Computed properties of Ba3ZnS4 (R-3c)

This crystal was modelled from Ba3ZnO4 (R-3c; itself a constructed crystal) by replacing O by S.

PBEsol: plane-wave DFT (VASP), gave the structure
HSE06: hybrid DFT (VASP), relaxed for itself
MACE-MPA-0: machine-learned potential, relaxed for itself
r2SCAN: meta-GGA DFT (VASP), relaxed for itself

Computing times, on virtual CPUs of a shared Intel Xeon server
Method | k-points | One run
PBEsol (VASP) | 4×4×4 | 4 min on 6 CPUs
r2SCAN (VASP) | 4×4×4 | 5.6 min on 16 CPUs
DD-PBE0 (VASP) | 2×2×2 | 2.6 min on 16 CPUs
HSE06 (VASP) | 2×2×2 | 4.4 min on 16 CPUs
MACE-MPA-0 | n/a | under 1 s on 1 CPU
One run is the wall time to compute the 16-atom cell from scratch, at fixed geometry with those k-points, plus any analysis of its bands, orbitals and charges, which differs between methods. One run of DD-PBE0 (VASP) leaves out the run for its permittivity. Semilocal runs correct the energies, forces and stresses of HSE06 (VASP) for a coarse k-mesh, and a single run's time leaves them out.

The formation energy's elemental references include the S8 molecule. The HSE06 k-mesh is coarse, which can put its gap about 0.05 eV off.

The crystal is trigonal, R-3c (No. 167, hexagonal axes), with a = 9.082 Å, c = 18.798 Å. Its sites are S 6b (0, 0, 0), 18e (0, 0.2455, 3/4); Zn 6a (0, 0, 1/4); Ba 18e (0, 0.4020, 1/4).

Band gap (eV): PBEsol gives 1.82, HSE06 gives 2.96, r2SCAN gives 2.36
Formation energy (eV/atom): PBEsol gives −1.805, HSE06 gives −1.937, MACE-MPA-0 gives −1.745, r2SCAN gives −2.054
Volume per atom (Å³): PBEsol gives 27.98, HSE06 gives 29.19, MACE-MPA-0 gives 29.94, r2SCAN gives 29.26
Bulk modulus (GPa): PBEsol gives 45, MACE-MPA-0 gives 37
Harmonic-mean electron mass (m_e): HSE06 gives 0.864, r2SCAN gives 0.904
Harmonic-mean hole mass (m_e): HSE06 gives 0.67, r2SCAN gives 0.70
Shear modulus (GPa): PBEsol gives 24, MACE-MPA-0 gives 21
Debye temperature from elasticity (K): PBEsol gives 254, MACE-MPA-0 gives 236
Highest TO phonon at Γ (cm⁻¹): PBEsol gives 343, MACE-MPA-0 gives 301

In PBEsol the gap is indirect; the valence edge is mainly S p; the conduction edge is mainly Ba d, S p and Zn p.

At 0 K, PBEsol finds no imaginary vibration at the zone centre.